Relaxed surfaces of CsBi2 (Fd-3m)

Miller indices refer to the conventional cell with roughly a = 9.7 Å. A slab's termination, or an adsorbate's site, needn't be the most stable one. Unless it was free, the lattice is the bulk crystal's, which may come from another functional.

A (331) slab (40 Bi and 20 Cs atoms), relaxed in r2SCAN+rVV10 with the first 18 atoms held:
60
Lattice="13.7014 0 0 3.4253 14.9307 0 0 0 27.4933" pbc="T T F"
Cs 5.138 12.966 12.357
Cs 11.989 12.966 12.357
Bi 1.713 4.322 12.635
Bi 8.563 4.322 12.635
Cs 8.563 10.609 12.913
Cs 15.414 10.609 12.913
Bi 3.425 7.072 13.747
Bi 6.851 7.072 13.747
Bi 10.276 7.072 13.747
Bi 13.701 7.072 13.747
Bi 8.563 14.538 13.747
Bi 15.414 14.538 13.747
Cs 5.138 3.536 14.58
Cs 11.989 3.536 14.58
Bi 5.138 9.823 14.858
Bi 11.989 9.823 14.858
Cs 1.713 1.179 15.136
Cs 8.563 1.179 15.136
Cs 11.964 14.741 8.161
Bi 5.098 8.681 8.267
Cs 5.182 14.663 8.338
Bi 3.454 11.006 9.288
Bi 6.823 11.034 9.263
Bi 13.639 11.238 9.32
Bi 10.286 11.255 9.293
Bi 1.681 3.536 9.598
Bi 8.575 3.551 9.702
Cs 15.268 7.56 9.938
Cs 8.669 7.586 9.953
Bi 8.711 13.764 10.437
Bi 15.274 13.862 10.43
Cs 5.12 5.118 10.49
Cs 11.99 5.187 10.592
Bi 11.988 9.373 11.226
Bi 5.103 9.082 11.276
Bi 6.835 1.528 11.443
Bi 10.303 1.497 11.446
Bi 13.711 1.645 11.474
Bi 3.372 1.686 11.494
Bi 10.329 12.459 15.999
Bi 13.692 12.5 16.019
Bi 3.398 12.648 16.047
Bi 6.866 12.616 16.05
Bi 8.599 5.063 16.217
Bi 1.714 4.772 16.267
Cs 15.413 8.958 16.901
Cs 8.581 9.027 17.004
Bi 12.129 0.283 17.063
Bi 4.99 0.381 17.056
Cs 5.033 6.559 17.54
Cs 12.135 6.585 17.555
Bi 5.126 10.594 17.792
Bi 12.02 10.609 17.895
Bi 3.415 2.89 18.2
Bi 13.764 2.907 18.173
Bi 6.878 3.11 18.231
Bi 10.248 3.139 18.205
Bi 8.604 5.464 19.226
Cs 11.945 14.413 19.155
Cs 5.163 14.335 19.332

A (311) slab (20 Bi and 10 Cs atoms), relaxed in r2SCAN+rVV10 with the first 11 atoms held:
30
Lattice="6.8507 0 0 -3.4253 11.3606 0 0 0 29.8903" pbc="T T F"
Bi 1.713 0.516 12.572
Bi 0 6.197 12.572
Bi 3.425 6.197 12.572
Cs 1.713 9.811 12.937
Bi 1.713 3.615 14.032
Cs -1.713 8.779 15.128
Bi 0 1.033 15.493
Bi 3.425 1.033 15.493
Bi 1.713 6.713 15.493
Cs 5.138 4.648 15.858
Bi 1.713 9.811 16.953
Bi 5.138 2.218 8.542
Cs 1.713 7.915 8.94
Bi 0.062 0.075 9.749
Bi 3.363 0.075 9.749
Cs 1.713 3.655 9.817
Bi 5.138 5.62 9.87
Bi -1.713 8.531 11.123
Cs 5.138 2.587 12.376
Cs 1.713 3.612 18.045
Bi 5.138 1.447 18.53
Bi -0.031 7.224 18.552
Bi 3.457 7.224 18.552
Cs -1.713 10.825 18.804
Bi 5.138 4.648 20.031
Bi -1.713 7.528 21.202
Bi -0.216 2.046 21.264
Bi 3.641 2.046 21.264
Cs 1.713 9.756 21.256
Cs 1.713 5.469 22.043

A (331) slab (20 Bi and 10 Cs atoms), relaxed in r2SCAN+rVV10 with the first 12 atoms held:
30
Lattice="6.8507 0 0 3.4253 14.9307 0 0 0 27.2155" pbc="T T F"
Bi 3.425 1.572 11.524
Bi 6.851 1.572 11.524
Bi 5.138 9.037 11.524
Cs 5.138 12.966 12.357
Bi 1.713 4.322 12.635
Cs 8.563 10.609 12.913
Bi 3.425 7.072 13.747
Bi 6.851 7.072 13.747
Bi 8.563 14.538 13.747
Cs 5.138 3.536 14.58
Bi 5.138 9.823 14.858
Cs 1.713 1.179 15.136
Cs 5.138 14.587 8.306
Bi 5.138 8.669 8.468
Bi 3.449 11.014 9.347
Bi 6.827 11.014 9.347
Bi 1.713 3.461 9.656
Cs 1.713 7.468 10.008
Cs 5.138 5.082 10.521
Bi 8.563 13.954 10.597
Bi 3.388 12.509 16.024
Bi 6.888 12.509 16.024
Bi 1.713 4.747 16.411
Cs 8.563 8.912 16.942
Bi 5.138 0.581 17.195
Cs 5.138 6.512 17.537
Bi 5.138 10.562 17.817
Bi 3.407 2.978 18.325
Bi 6.869 2.978 18.325
Cs 5.138 14.336 19.215

A (531) slab (28 Bi and 14 Cs atoms), relaxed in r2SCAN+rVV10 with the first 14 atoms held:
42
Lattice="11.8657 0 0 -1.9776 11.6998 0 0 0 27.2293" pbc="T T F"
Cs 5.933 7.02 12.079
Bi 5.933 3.009 12.284
Cs 3.955 10.697 12.489
Bi 2.966 4.513 13.103
Bi 8.899 4.513 13.103
Bi 7.91 10.363 13.103
Cs 0 10.028 13.717
Bi 0 6.017 13.922
Cs 0 2.006 14.126
Bi 3.955 1.671 14.741
Bi 2.966 7.521 14.741
Bi 8.899 7.521 14.741
Cs 7.91 1.337 15.355
Bi 5.933 9.026 15.559
Bi 1.27 7.457 8.304
Bi 1.982 1.137 8.437
Cs 6.263 0.832 8.541
Bi 6.895 7.093 8.526
Cs 3.927 4.564 8.602
Bi 4.067 8.523 8.999
Bi 1.036 10.231 9.681
Bi 7.632 4.4 9.985
Bi 7.129 10.068 9.953
Cs -0.229 3.997 10.103
Bi 9.853 11.674 10.496
Cs 10.02 7.683 10.8
Bi 2.159 7.197 11.196
Bi 2.963 1.68 11.275
Bi 9.007 1.389 11.504
Cs 5.969 5.028 15.678
Bi 9.881 4.521 16.419
Bi 2.956 10.546 16.505
Bi 8.698 10.587 16.539
Bi 2.161 0.42 16.995
Cs 1.891 4.325 17.259
Cs -0.079 8.121 17.476
Bi 4.936 1.836 17.698
Bi 3.876 7.734 17.653
Bi 10.695 1.816 18.012
Cs 7.778 7.092 18.619
Bi 8.059 3.185 18.667
Cs 5.744 11.075 19.252

A (311) slab (40 Bi and 20 Cs atoms), relaxed in r2SCAN+rVV10 with the first 30 atoms held:
60
Lattice="11.8657 0 0 3.9552 13.1181 0 0 0 30.9857" pbc="T T F"
Bi 6.922 1.491 12.572
Bi 1.978 4.77 12.572
Bi 7.91 4.77 12.572
Bi 8.899 8.05 12.572
Bi 3.955 11.329 12.572
Bi 9.888 11.329 12.572
Cs 10.877 2.087 12.937
Cs 12.855 8.646 12.937
Bi 4.944 3.876 14.032
Bi 6.922 10.435 14.032
Cs 10.877 5.665 15.128
Cs 12.855 12.224 15.128
Bi 1.978 2.981 15.493
Bi 7.91 2.981 15.493
Bi 2.966 6.261 15.493
Bi 3.955 9.54 15.493
Bi 9.888 9.54 15.493
Bi 4.944 12.82 15.493
Cs 4.944 0.298 15.858
Cs 6.922 6.857 15.858
Bi 10.877 2.087 16.953
Bi 12.855 8.646 16.953
Cs 4.944 3.876 18.049
Cs 6.922 10.435 18.049
Bi 1.978 1.193 18.414
Bi 7.91 1.193 18.414
Bi 8.899 4.472 18.414
Bi 3.955 7.752 18.414
Bi 9.888 7.752 18.414
Bi 10.877 11.031 18.414
Bi 4.954 7.541 8.61
Cs 9.014 2.73 8.954
Cs 11.04 9.129 9.014
Bi 12.89 3.566 9.765
Cs 4.944 3.764 9.836
Bi 2.112 6.439 9.75
Bi 3.121 9.871 9.785
Cs 7.005 10.604 9.827
Bi 15.662 12.864 9.767
Bi 7.714 6.646 9.852
Bi 10.071 13.085 9.889
Bi 10.949 5.576 11.049
Bi 12.837 12.306 11.08
Cs 2.931 0.899 12.187
Cs 4.937 7.459 12.428
Cs 12.862 5.063 18.558
Cs 14.867 11.623 18.798
Bi 4.962 0.215 19.905
Bi 6.849 6.946 19.937
Bi 10.085 5.876 21.134
Cs 12.854 8.758 21.15
Bi 11.683 12.555 21.097
Cs 10.794 1.918 21.158
Bi 2.812 2.65 21.201
Bi 3.821 6.083 21.236
Bi 4.909 8.956 21.221
Bi 6.092 12.776 21.219
Cs 6.759 3.393 21.971
Cs 8.785 9.792 22.032
Bi 12.845 4.981 22.376

A (531) slab (28 Bi and 14 Cs atoms), relaxed in r2SCAN+rVV10 with the first 15 atoms held:
42
Lattice="11.8657 0 0 -1.9776 11.6998 0 0 0 27.8434" pbc="T T F"
Cs 5.933 7.02 12.079
Bi 5.933 3.009 12.284
Cs 3.955 10.697 12.489
Bi 2.966 4.513 13.103
Bi 8.899 4.513 13.103
Bi 7.91 10.363 13.103
Cs 0 10.028 13.717
Bi 0 6.017 13.922
Cs 0 2.006 14.126
Bi 3.955 1.671 14.741
Bi 2.966 7.521 14.741
Bi 8.899 7.521 14.741
Cs 7.91 1.337 15.355
Bi 5.933 9.026 15.559
Cs 5.933 5.014 15.764
Cs 6.147 0.828 8.336
Bi 2.039 1.114 8.373
Bi 1.191 7.284 8.38
Cs 4.065 4.679 8.838
Bi 3.772 8.638 9.016
Bi 1.007 10.222 9.667
Bi 7.079 10.423 10.007
Bi 7.736 4.115 10.062
Cs -0.123 3.924 10.217
Bi -1.969 11.689 10.505
Cs 9.807 7.674 10.643
Bi 3.041 1.593 11.217
Bi 2.004 7.215 11.31
Bi 8.816 1.451 11.421
Bi 9.795 4.757 16.402
Bi 3.128 10.372 16.397
Bi 8.728 10.398 16.511
Bi 2.117 0.439 17.105
Cs 1.848 4.345 17.283
Cs 0.002 8.17 17.555
Bi 3.911 7.655 17.683
Bi 11.174 1.433 17.869
Bi 4.954 1.891 17.852
Bi 8.017 3.337 18.694
Cs 7.822 7.229 18.814
Cs 5.818 11.201 19.285
Bi 5.314 4.357 19.524

A (210) slab (40 Bi and 20 Cs atoms), relaxed in r2SCAN+rVV10 with the first 20 atoms held:
60
Lattice="11.8657 0 0 -3.9552 17.6884 0 0 0 27.2119" pbc="T T F"
Cs 7.91 0.442 11.981
Cs 0 9.286 11.981
Bi 2.966 6.633 12.523
Bi 8.899 6.633 12.523
Bi 0.989 15.477 12.523
Bi 6.922 15.477 12.523
Cs 5.933 3.98 13.064
Cs -1.978 12.824 13.064
Bi 9.888 3.538 13.606
Bi 5.933 7.96 13.606
Bi 1.978 12.382 13.606
Bi -1.978 16.804 13.606
Cs 1.978 3.095 14.148
Cs 5.933 11.94 14.148
Bi 4.944 0.442 14.689
Bi 10.877 0.442 14.689
Bi 2.966 9.286 14.689
Bi 8.899 9.286 14.689
Cs 0 6.633 15.231
Cs 3.955 15.477 15.231
Cs 2.077 16.118 8.225
Bi 3.31 1.465 8.337
Bi 8.891 1.241 8.449
Cs 10.081 7.543 8.623
Bi 6.038 2.494 9.225
Bi -2.03 11.627 9.427
Cs -2.13 15.556 9.443
Bi 5.79 16.079 9.442
Bi 2.067 6.892 9.644
Cs 6 6.55 9.719
Bi 2.983 3.994 10.229
Bi 7.125 12.816 10.342
Bi 9.087 3.884 10.35
Bi 0.834 13.023 10.479
Cs 3.963 10.376 10.622
Cs 0.135 1.353 10.842
Bi 4.115 0.784 11.176
Bi 7.972 9.912 11.316
Bi -0.05 5.264 11.387
Bi 3.901 14.306 11.364
Bi 7.961 1.812 15.824
Bi 0.054 10.458 15.848
Bi 7.849 14.852 15.896
Bi 3.795 6.291 16.036
Cs 7.776 5.722 16.37
Cs -0.008 14.388 16.59
Bi 3.122 11.741 16.733
Bi 10.69 3.192 16.862
Bi 8.696 11.947 16.87
Bi 4.928 3.082 16.983
Cs 1.911 0.525 17.493
Bi 5.843 0.183 17.568
Bi -1.835 8.685 17.77
Cs 6.085 9.208 17.769
Bi 5.985 13.137 17.785
Bi 1.872 4.581 17.987
Cs 5.74 17.22 18.589
Bi -0.981 5.835 18.763
Bi 4.6 5.611 18.875
Cs 1.878 8.645 18.987

A (111) slab (24 Bi and 12 Cs atoms), relaxed in r2SCAN+rVV10 with the first 18 atoms held:
36
Lattice="6.8507 0 0 0 11.8657 0 0 0 33.1607" pbc="T T F"
Cs 5.138 2.966 13.084
Cs 1.713 8.899 13.084
Bi 1.713 4.944 13.784
Bi 5.138 10.877 13.784
Cs 1.713 0.989 14.483
Cs 5.138 6.922 14.483
Bi 5.138 0.989 16.58
Bi 0 3.955 16.58
Bi 3.425 3.955 16.58
Bi 1.713 6.922 16.58
Bi 0 9.888 16.58
Bi 3.425 9.888 16.58
Cs 1.713 0.989 18.678
Cs 5.138 6.922 18.678
Bi 5.138 2.966 19.377
Bi 1.713 8.899 19.377
Cs 1.713 4.944 20.076
Cs 5.138 10.877 20.076
Bi 1.713 1.056 8.43
Cs 5.138 3.076 8.582
Cs 1.713 8.835 8.774
Bi 3.427 0.035 10.829
Bi 6.85 0.035 10.829
Bi 1.713 3.058 10.804
Bi 3.552 5.934 11.02
Bi 6.724 5.934 11.02
Bi 5.138 9.02 11.049
Bi 5.138 4.823 22.111
Bi 3.552 7.909 22.141
Bi 6.724 7.909 22.141
Bi 3.427 1.943 22.332
Bi 6.85 1.943 22.332
Bi 1.713 10.785 22.357
Cs 1.713 5.009 24.387
Cs 5.138 10.767 24.579
Bi 1.713 0.922 24.731

A (310) slab (28 Bi and 14 Cs atoms), relaxed in r2SCAN+rVV10 with the first 18 atoms held:
42
Lattice="9.6883 0 0 0 15.3186 0 0 0 26.3371" pbc="T T F"
Bi 7.266 2.298 11.254
Cs 8.477 6.127 11.254
Bi 7.266 9.957 11.254
Cs 6.055 13.787 11.254
Bi 4.844 4.596 12.02
Bi 0 12.255 12.02
Cs 1.211 3.064 12.786
Bi 2.422 6.893 12.786
Cs 3.633 10.723 12.786
Bi 2.422 14.553 12.786
Bi 4.844 1.532 13.552
Bi 0 9.191 13.552
Cs 8.477 0 14.317
Bi 7.266 3.83 14.317
Cs 6.055 7.659 14.317
Bi 7.266 11.489 14.317
Bi 0 6.127 15.083
Bi 4.844 13.787 15.083
Cs 6.137 4.749 7.984
Cs 8.396 12.408 7.984
Bi 7.391 0.98 8.485
Bi 7.141 8.639 8.485
Bi 9.63 2.913 9.051
Bi 4.903 10.572 9.051
Cs 3.593 1.414 9.513
Cs 1.252 9.073 9.513
Bi 2.662 5.307 9.884
Bi 2.182 12.966 9.884
Bi 4.79 7.652 10.432
Bi 0.054 15.311 10.432
Bi 2.331 0.643 15.906
Bi 2.514 8.302 15.906
Cs 3.45 4.493 16.072
Cs 1.395 12.153 16.072
Bi 9.481 2.879 16.581
Bi 5.052 10.538 16.581
Bi 7.248 5.295 17.038
Bi 7.285 12.954 17.038
Cs 5.854 1.398 17.756
Cs 8.678 9.058 17.756
Bi 9.66 0.142 17.885
Bi 4.873 7.802 17.885

A (210) slab (20 Bi and 10 Cs atoms), relaxed in r2SCAN+rVV10 with the first 10 atoms held:
30
Lattice="9.6883 0 0 -4.8442 10.8319 0 0 0 27.2119" pbc="T T F"
Cs 3.633 10.29 11.981
Bi 7.266 3.25 12.523
Bi 0 8.666 12.523
Cs 6.055 7.041 13.064
Bi 2.422 0 13.606
Bi 0 5.416 13.606
Cs 3.633 3.791 14.148
Bi 0 2.166 14.689
Bi 2.422 7.582 14.689
Cs 6.055 0.542 15.231
Cs 1.022 9.481 8.4
Bi 4.867 10.59 8.38
Bi 4.658 7.73 9.288
Cs -1.333 5.996 9.547
Bi 7.325 2.16 9.622
Bi -2.594 9.708 10.323
Bi 5.064 4.153 10.56
Cs 1.379 2.798 10.68
Bi 2.319 6.734 11.268
Bi 4.832 1.021 11.442
Bi 4.76 9.645 15.867
Bi 7.324 4.262 16.012
Cs -1.255 8.218 16.515
Bi 2.12 1.159 16.651
Bi 4.816 6.522 17.078
Cs 1.276 4.857 17.688
Bi 2.585 8.535 17.722
Bi 4.967 3.277 17.931
Cs 8.435 1.334 18.824
Bi 7.072 5.198 18.877
